Relaxed surfaces of B3Ni2Pd16 (C2/m)

Miller indices refer to the conventional cell with roughly a = 4.9 Å, b = 8.5 Å, c = 14.6 Å, beta = 108.9°. A slab's termination, or an adsorbate's site, needn't be the most stable one. Unless it was free, the lattice is the bulk crystal's, which may come from another functional.

A (001) slab (3 B, 2 Ni and 16 Pd atoms), relaxed in r2SCAN:
21
Lattice="4.9001 0 0 2.45 4.2356 0 0 0 25.8623" pbc="T T F"
Pd 4.052 1.45 7.134
Pd 6.502 2.786 7.134
Pd 1.499 0 7.231
B 3.265 0 8.303
Ni 4.898 0 9.482
Pd 2.414 1.463 9.486
Pd 4.864 2.773 9.486
Pd 3.259 0 11.696
Pd 0.837 1.431 11.726
Pd 3.287 2.804 11.726
B 0 0 12.931
Pd 4.063 1.431 14.136
Pd 6.513 2.804 14.136
Pd 1.641 0 14.166
Ni 0.002 0 16.38
Pd 2.487 1.463 16.376
Pd 4.937 2.773 16.376
B 1.635 0 17.559
Pd 3.401 0 18.631
Pd 0.848 1.45 18.728
Pd 3.298 2.786 18.728

A (010) slab (9 B, 6 Ni and 48 Pd atoms), relaxed in r2SCAN:
63
Lattice="4.9001 0 0 0.0713 13.8569 0 0 0 25.6764" pbc="T T F"
Pd 0.773 1.268 7.204
Pd 2.4 3.451 7.229
Pd 4.195 5.717 7.187
Pd 0.777 8.139 7.186
Pd 2.57 10.406 7.229
Pd 4.199 12.588 7.205
B 0 0 8.566
Pd 3.225 1.215 8.564
B 3.296 4.612 8.595
Pd 1.617 5.803 8.556
Pd 3.355 8.054 8.555
B 1.676 9.245 8.595
Pd 1.746 12.643 8.564
Ni 0.035 3.424 8.66
Ni 4.935 10.433 8.66
Pd 0.829 1.197 10.034
Pd 4.141 5.788 10.043
Pd 0.831 8.069 10.043
Pd 4.143 12.66 10.034
Pd 2.427 3.451 10.077
Pd 2.544 10.406 10.077
Pd 3.283 1.201 11.401
Pd 4.876 3.443 11.391
Pd 1.68 5.789 11.396
Pd 3.291 8.068 11.396
Pd 0.096 10.414 11.391
Pd 1.689 12.656 11.401
B 2.45 0 12.838
Pd 0.803 1.226 12.838
Ni 2.491 3.436 12.838
B 0.865 4.605 12.838
Pd 4.047 5.752 12.838
Pd 0.924 8.105 12.838
B 4.106 9.252 12.838
Ni 2.48 10.421 12.838
Pd 4.168 12.631 12.838
Pd 3.283 1.201 14.275
Pd 4.876 3.443 14.286
Pd 1.68 5.789 14.28
Pd 3.291 8.068 14.28
Pd 0.096 10.414 14.286
Pd 1.689 12.656 14.275
Pd 0.829 1.197 15.642
Pd 2.427 3.451 15.6
Pd 4.141 5.788 15.634
Pd 0.831 8.069 15.634
Pd 2.544 10.406 15.6
Pd 4.143 12.66 15.642
Ni 0.035 3.424 17.017
Ni 4.935 10.433 17.016
B 0 0 17.111
Pd 3.225 1.215 17.112
B 3.296 4.612 17.081
Pd 1.617 5.803 17.121
Pd 3.355 8.054 17.121
B 1.676 9.245 17.081
Pd 1.746 12.643 17.112
Pd 2.4 3.451 18.447
Pd 2.57 10.406 18.448
Pd 0.773 1.268 18.472
Pd 4.195 5.717 18.49
Pd 0.777 8.139 18.49
Pd 4.199 12.588 18.472

A (110) slab (9 B, 6 Ni and 48 Pd atoms), relaxed in r2SCAN:
63
Lattice="4.8932 0 0 -2.4178 14.4736 0 0 0 25.9187" pbc="T T F"
Pd 0.784 6.694 7.227
Pd 1.626 2.244 7.262
Pd -0.192 11.889 7.436
Pd 1.604 9.264 7.831
Pd 0.986 14.27 7.783
Ni 2.537 4.446 8.226
Pd 4.165 2.404 8.55
Pd 3.318 7.136 8.507
Pd 2.362 12.013 8.613
B 2.47 1.258 8.8
B 0.748 10.776 8.809
B 1.644 6.079 8.902
Pd 0.86 0.041 9.156
Pd -0.941 9.728 9.185
Pd -0.026 4.921 9.299
Pd 1.635 2.768 9.995
Pd 0.754 7.583 9.985
Ni -0.019 12.433 9.957
Pd 3.296 0.466 10.554
Pd 1.58 10.184 10.605
Pd 2.452 5.384 10.713
Pd 3.224 7.981 11.238
Pd 2.481 12.804 11.212
Pd 4.055 3.199 11.253
Pd 0.819 0.859 11.927
Pd -0.814 10.561 11.876
Ni 0.004 5.739 11.966
Pd 0.093 13.203 12.547
Pd 0.841 8.39 12.632
Pd 1.643 3.615 12.658
B -0.014 2.45 12.96
B -0.839 7.262 12.95
B -1.606 12.112 12.97
Pd 3.223 1.285 13.262
Pd 1.607 10.984 13.288
Pd 2.354 6.171 13.373
Pd 4.047 4.041 13.993
Pd 3.262 8.813 14.043
Ni 2.443 13.634 13.955
Pd 0.811 1.7 14.667
Pd -0.033 6.57 14.708
Pd -0.776 11.393 14.682
Pd -0.004 13.99 15.207
Pd 0.868 9.19 15.315
Pd 1.57 4.434 15.366
Pd 3.231 2.132 15.924
Pd 1.694 11.791 15.935
Ni 2.466 6.941 15.965
Pd 2.473 14.453 16.622
Pd -1.505 9.646 16.735
Pd 4.005 4.86 16.764
B 0.804 13.295 17.019
B 2.396 3.642 17.121
B 1.699 8.598 17.111
Pd 0.085 7.361 17.308
Pd 0.701 2.496 17.37
Pd -0.87 12.237 17.413
Ni 2.329 0.455 17.695
Pd 1.461 5.105 18.136
Pd 0.844 10.11 18.089
Pd 2.639 7.485 18.485
Pd 3.241 2.656 18.657
Pd 1.665 12.679 18.693

A (11-3) slab (9 B, 6 Ni and 48 Pd atoms, net moment 0.6 μB), relaxed in r2SCAN with the first 21 atoms held:
63
Lattice="4.8932 0 0 0.0495 16.2797 0 0 0 24.0044" pbc="T T F"
Ni 2.462 0.722 10.769
Pd 3.24 3.394 10.837
Pd 4.129 6.207 10.767
Ni 4.906 8.879 10.835
Pd 0.856 11.518 10.75
Pd 1.669 14.362 10.854
Pd 0.811 2.727 11.997
Pd 1.623 5.4 11.996
Pd 2.449 8.177 11.96
Pd 3.269 10.796 11.985
Pd 4.112 13.611 12.01
Pd 4.876 16.246 12.007
B 1.642 0.954 12.579
B 3.273 6.421 12.636
B 0.036 11.827 12.607
Pd 3.292 1.974 13.218
Pd 4.104 4.647 13.218
Pd 0.088 7.408 13.207
Pd 0.853 10.044 13.205
Pd 1.695 12.859 13.229
Pd 2.515 15.477 13.254
Pd 1.729 8.521 7.209
Pd 3.341 13.68 7.199
Pd 4.136 0.382 7.303
Pd 0.779 5.546 7.288
Ni 0.1 2.916 7.382
Ni 2.343 11.068 7.607
Pd 2.392 2.189 8.315
Pd 3.212 4.952 8.3
Pd 4.065 7.592 8.299
Pd 4.8 10.407 8.302
Pd 0.815 13.032 8.358
Pd 1.671 15.867 8.352
B 4.032 3.227 9
B 0.762 8.635 8.979
B 2.471 14.093 8.955
Pd 0.857 4.203 9.635
Pd 1.66 6.879 9.587
Pd 2.522 9.6 9.643
Pd 3.316 12.302 9.644
Pd 4.153 15.103 9.612
Pd 0.044 1.437 9.662
Pd 1.673 3.96 14.343
Pd 3.293 9.284 14.341
Pd 0.779 1.17 14.442
Ni 2.459 6.649 14.442
Ni 0.063 14.778 14.369
Pd 4.099 12.124 14.454
Pd 3.256 0.495 15.632
Pd 0.027 5.95 15.58
Pd 0.828 8.575 15.634
Pd 1.664 11.354 15.628
Pd 2.446 14.032 15.636
Pd 4.06 3.171 15.652
B 0.818 4.185 16.223
B 2.472 9.598 16.229
B 4.111 15.02 16.205
Pd 2.495 5.191 16.71
Pd 3.294 7.817 16.734
Pd 1.646 2.421 16.765
Pd 4.145 10.576 16.754
Pd 0.058 13.283 16.765
Pd 0.88 15.997 16.751
